Relaxed structures: Ti5NbAl6

In Ti5NbAl6, one Al atom in 18 (next to 4 Al, 2 Nb and 6 Ti) was replaced by Si or Zn. All runs used one cell of 36 atoms, in which the atoms and the lattice relaxed.

Ti5NbAl6 (Immm), relaxed in r2SCAN+D3(BJ):
{"group": "Immm", "cell": {"a": 3.948, "b": 8.115, "c": 11.869}, "sites": [["Al", "4h", 0, 0.2523, 0.5], ["Al", "8l", 0, 0.2489, 0.1674], ["Nb", "2d", 0, 0.5, 0], ["Ti", "2a", 0, 0, 0], ["Ti", "4i", 0, 0, 0.3334], ["Ti", "4j", 0, 0.5, 0.3332]]}

Ti5NbAl6 (Immm), relaxed in HSE06:
{"group": "Immm", "cell": {"a": 3.965, "b": 8.166, "c": 11.923}, "sites": [["Al", "4h", 0, 0.2519, 0.5], ["Al", "8l", 0, 0.249, 0.1673], ["Nb", "2d", 0, 0.5, 0], ["Ti", "2a", 0, 0, 0], ["Ti", "4i", 0, 0, 0.3331], ["Ti", "4j", 0, 0.5, 0.3334]]}

Ti5NbAl6 (Immm), relaxed in HISS:
{"group": "Immm", "cell": {"a": 3.954, "b": 8.181, "c": 11.894}, "sites": [["Al", "4h", 0, 0.2513, 0.5], ["Al", "8l", 0, 0.2494, 0.1669], ["Nb", "2d", 0, 0.5, 0], ["Ti", "2a", 0, 0, 0], ["Ti", "4i", 0, 0, 0.3323], ["Ti", "4j", 0, 0.5, 0.3335]]}

Si substituting for Al (next to 4 Al, 2 Nb and 6 Ti) in Ti5NbAl6 (Immm), 1 in 18, relaxed in r2SCAN:
{"group": "Imm2", "cell": {"a": 11.9, "b": 11.931, "c": 8.124}, "sites": [["Al", "2b", 0, 0.5, 0.2518], ["Al", "4c", 0.1644, 0, 0.2475], ["Al", "4c", 0.1695, 0, 0.7519], ["Al", "4d", 0, 0.1652, 0.751], ["Al", "4d", 0, 0.1699, 0.2487], ["Al", "8e", 0.1646, 0.3353, 0.2508], ["Al", "8e", 0.1688, 0.3294, 0.7488], ["Nb", "2a", 0, 0, 0.4989], ["Nb", "4c", 0.1648, 0.5, 0.9896], ["Si", "2b", 0, 0.5, 0.7474], ["Ti", "2a", 0, 0, 0.0007], ["Ti", "4c", 0.1647, 0.5, 0.5129], ["Ti", "4d", 0, 0.3345, 0.9918], ["Ti", "4d", 0, 0.335, 0.5087], ["Ti", "8e", 0.1669, 0.1666, 0.5001], ["Ti", "8e", 0.1671, 0.1667, 0.9996]]}

Si substituting for Al (next to 4 Al, 2 Nb and 6 Ti) in Ti5NbAl6 (Immm), 1 in 18, relaxed in PBEsol:
{"group": "Imm2", "cell": {"a": 11.841, "b": 11.875, "c": 8.061}, "sites": [["Al", "2b", 0, 0.5, 0.2518], ["Al", "4c", 0.1642, 0, 0.2475], ["Al", "4c", 0.1697, 0, 0.7518], ["Al", "4d", 0, 0.1651, 0.751], ["Al", "4d", 0, 0.1699, 0.2488], ["Al", "8e", 0.1644, 0.3354, 0.2508], ["Al", "8e", 0.1689, 0.3293, 0.7488], ["Nb", "2a", 0, 0, 0.4995], ["Nb", "4c", 0.1648, 0.5, 0.9891], ["Si", "2b", 0, 0.5, 0.7477], ["Ti", "2a", 0, 0, 0.9999], ["Ti", "4c", 0.1647, 0.5, 0.5135], ["Ti", "4d", 0, 0.3345, 0.9909], ["Ti", "4d", 0, 0.335, 0.5096], ["Ti", "8e", 0.1669, 0.1664, 0.4999], ["Ti", "8e", 0.1671, 0.1667, 0.9998]]}

Si substituting for Al (next to 4 Al, 2 Nb and 6 Ti) in Ti5NbAl6 (Immm), 1 in 18, relaxed in r2SCAN+D3(BJ):
{"group": "Imm2", "cell": {"a": 11.827, "b": 11.861, "c": 8.075}, "sites": [["Al", "2b", 0, 0.5, 0.2519], ["Al", "4c", 0.1645, 0, 0.2474], ["Al", "4c", 0.1694, 0, 0.752], ["Al", "4d", 0, 0.1652, 0.7511], ["Al", "4d", 0, 0.1699, 0.2487], ["Al", "8e", 0.1646, 0.3352, 0.2509], ["Al", "8e", 0.1687, 0.3294, 0.7487], ["Nb", "2a", 0, 0, 0.4988], ["Nb", "4c", 0.1649, 0.5, 0.9898], ["Si", "2b", 0, 0.5, 0.7473], ["Ti", "2a", 0, 0, 0.0009], ["Ti", "4c", 0.1648, 0.5, 0.5125], ["Ti", "4d", 0, 0.3344, 0.992], ["Ti", "4d", 0, 0.335, 0.5085], ["Ti", "8e", 0.1669, 0.1667, 0.5001], ["Ti", "8e", 0.1671, 0.1667, 0.9996]]}

Si substituting for Al (next to 4 Al, 2 Nb and 6 Ti) in Ti5NbAl6 (Immm), 1 in 18, relaxed in HSE06:
{"group": "Imm2", "cell": {"a": 11.88, "b": 11.906, "c": 8.13}, "sites": [["Al", "2b", 0, 0.5, 0.2516], ["Al", "4c", 0.1644, 0, 0.2476], ["Al", "4c", 0.1696, 0, 0.7516], ["Al", "4d", 0, 0.1648, 0.7508], ["Al", "4d", 0, 0.1702, 0.2488], ["Al", "8e", 0.1645, 0.3356, 0.2506], ["Al", "8e", 0.1689, 0.3293, 0.7488], ["Nb", "2a", 0, 0, 0.4976], ["Nb", "4c", 0.1648, 0.5, 0.9884], ["Si", "2b", 0, 0.5, 0.7478], ["Ti", "2a", 0, 0, 0.0023], ["Ti", "4c", 0.1647, 0.5, 0.5146], ["Ti", "4d", 0, 0.3344, 0.9915], ["Ti", "4d", 0, 0.3353, 0.509], ["Ti", "8e", 0.1671, 0.1671, 0.5007], ["Ti", "8e", 0.1672, 0.1667, 0.9989]]}

Si substituting for Al (next to 4 Al, 2 Nb and 6 Ti) in Ti5NbAl6 (Immm), 1 in 18, relaxed in HISS:
{"group": "Imm2", "cell": {"a": 11.841, "b": 11.878, "c": 8.143}, "sites": [["Al", "2b", 0, 0.5, 0.251], ["Al", "4c", 0.1648, 0, 0.2482], ["Al", "4c", 0.1693, 0, 0.751], ["Al", "4d", 0, 0.1648, 0.7505], ["Al", "4d", 0, 0.1696, 0.2491], ["Al", "8e", 0.1648, 0.3356, 0.2503], ["Al", "8e", 0.1685, 0.3299, 0.749], ["Nb", "2a", 0, 0, 0.4978], ["Nb", "4c", 0.1645, 0.5, 0.9897], ["Si", "2b", 0, 0.5, 0.7485], ["Ti", "2a", 0, 0, 0.0022], ["Ti", "4c", 0.1647, 0.5, 0.5132], ["Ti", "4d", 0, 0.3336, 0.9927], ["Ti", "4d", 0, 0.3354, 0.5079], ["Ti", "8e", 0.1672, 0.1677, 0.5004], ["Ti", "8e", 0.1673, 0.1665, 0.9993]]}

Zn substituting for Al (next to 4 Al, 2 Nb and 6 Ti) in Ti5NbAl6 (Immm), 1 in 18, relaxed in r2SCAN:
{"group": "Imm2", "cell": {"a": 11.905, "b": 11.924, "c": 8.159}, "sites": [["Al", "2b", 0, 0.5, 0.252], ["Al", "4c", 0.1659, 0, 0.7526], ["Al", "4c", 0.1673, 0, 0.248], ["Al", "4d", 0, 0.167, 0.2489], ["Al", "4d", 0, 0.1683, 0.7513], ["Al", "8e", 0.1652, 0.3348, 0.7491], ["Al", "8e", 0.1673, 0.3317, 0.2512], ["Nb", "2a", 0, 0, 0.5014], ["Nb", "4c", 0.1673, 0.5, 0.0042], ["Ti", "2a", 0, 0, 0.9989], ["Ti", "4c", 0.1667, 0.5, 0.4949], ["Ti", "4d", 0, 0.3333, 0.4983], ["Ti", "4d", 0, 0.3345, 0.0012], ["Ti", "8e", 0.1666, 0.1667, 0.4997], ["Ti", "8e", 0.1667, 0.1671, 0.0006], ["Zn", "2b", 0, 0.5, 0.7466]]}

Zn substituting for Al (next to 4 Al, 2 Nb and 6 Ti) in Ti5NbAl6 (Immm), 1 in 18, relaxed in PBEsol:
{"group": "Imm2", "cell": {"a": 11.827, "b": 11.858, "c": 8.112}, "sites": [["Al", "2b", 0, 0.5, 0.2518], ["Al", "4c", 0.1659, 0, 0.7524], ["Al", "4c", 0.1674, 0, 0.2482], ["Al", "4d", 0, 0.1673, 0.249], ["Al", "4d", 0, 0.1681, 0.7512], ["Al", "8e", 0.165, 0.3346, 0.7491], ["Al", "8e", 0.1673, 0.3319, 0.251], ["Nb", "2a", 0, 0, 0.5002], ["Nb", "4c", 0.1673, 0.5, 0.003], ["Ti", "2a", 0, 0, 0.0003], ["Ti", "4c", 0.1666, 0.5, 0.4964], ["Ti", "4d", 0, 0.3333, 0.4981], ["Ti", "4d", 0, 0.3344, 0.0014], ["Ti", "8e", 0.1666, 0.1668, 0.4998], ["Ti", "8e", 0.1667, 0.1671, 0.0005], ["Zn", "2b", 0, 0.5, 0.7468]]}

Zn substituting for Al (next to 4 Al, 2 Nb and 6 Ti) in Ti5NbAl6 (Immm), 1 in 18, relaxed in r2SCAN+D3(BJ):
{"group": "Imm2", "cell": {"a": 11.832, "b": 11.852, "c": 8.111}, "sites": [["Al", "2b", 0, 0.5, 0.2521], ["Al", "4c", 0.1659, 0, 0.7527], ["Al", "4c", 0.1673, 0, 0.2479], ["Al", "4d", 0, 0.167, 0.2489], ["Al", "4d", 0, 0.1684, 0.7514], ["Al", "8e", 0.1652, 0.3349, 0.749], ["Al", "8e", 0.1673, 0.3316, 0.2512], ["Nb", "2a", 0, 0, 0.5016], ["Nb", "4c", 0.1673, 0.5, 0.0044], ["Ti", "2a", 0, 0, 0.9986], ["Ti", "4c", 0.1667, 0.5, 0.4945], ["Ti", "4d", 0, 0.3333, 0.4984], ["Ti", "4d", 0, 0.3344, 0.0012], ["Ti", "8e", 0.1666, 0.1668, 0.4996], ["Ti", "8e", 0.1667, 0.1671, 0.0007], ["Zn", "2b", 0, 0.5, 0.7465]]}

Zn substituting for Al (next to 4 Al, 2 Nb and 6 Ti) in Ti5NbAl6 (Immm), 1 in 18, relaxed in HSE06:
{"group": "Imm2", "cell": {"a": 11.89, "b": 11.905, "c": 8.168}, "sites": [["Al", "2b", 0, 0.5, 0.2517], ["Al", "4c", 0.1656, 0, 0.7524], ["Al", "4c", 0.1675, 0, 0.2485], ["Al", "4d", 0, 0.166, 0.2492], ["Al", "4d", 0, 0.1687, 0.7512], ["Al", "8e", 0.1651, 0.3357, 0.7493], ["Al", "8e", 0.1675, 0.3312, 0.2511], ["Nb", "2a", 0, 0, 0.5031], ["Nb", "4c", 0.1676, 0.5, 0.0068], ["Ti", "2a", 0, 0, 0.9969], ["Ti", "4c", 0.167, 0.5, 0.4913], ["Ti", "4d", 0, 0.3334, 0.4971], ["Ti", "4d", 0, 0.3337, 0.0023], ["Ti", "8e", 0.1666, 0.1671, 0.4999], ["Ti", "8e", 0.1666, 0.1668, 0.0005], ["Zn", "2b", 0, 0.5, 0.7473]]}

Zn substituting for Al (next to 4 Al, 2 Nb and 6 Ti) in Ti5NbAl6 (Immm), 1 in 18, relaxed in HISS:
{"group": "Imm2", "cell": {"a": 11.861, "b": 11.865, "c": 8.189}, "sites": [["Al", "2b", 0, 0.5, 0.251], ["Al", "4c", 0.1659, 0, 0.7518], ["Al", "4c", 0.1671, 0, 0.249], ["Al", "4d", 0, 0.1662, 0.2495], ["Al", "4d", 0, 0.1677, 0.7508], ["Al", "8e", 0.1655, 0.3354, 0.7495], ["Al", "8e", 0.1673, 0.3322, 0.2508], ["Nb", "2a", 0, 0, 0.5017], ["Nb", "4c", 0.1676, 0.5, 0.004], ["Ti", "2a", 0, 0, 0.9986], ["Ti", "4c", 0.167, 0.5, 0.4948], ["Ti", "4d", 0, 0.3329, 0.0014], ["Ti", "4d", 0, 0.3335, 0.498], ["Ti", "8e", 0.1664, 0.1679, 0.5005], ["Ti", "8e", 0.1665, 0.1668, 0.9999], ["Zn", "2b", 0, 0.5, 0.7474]]}
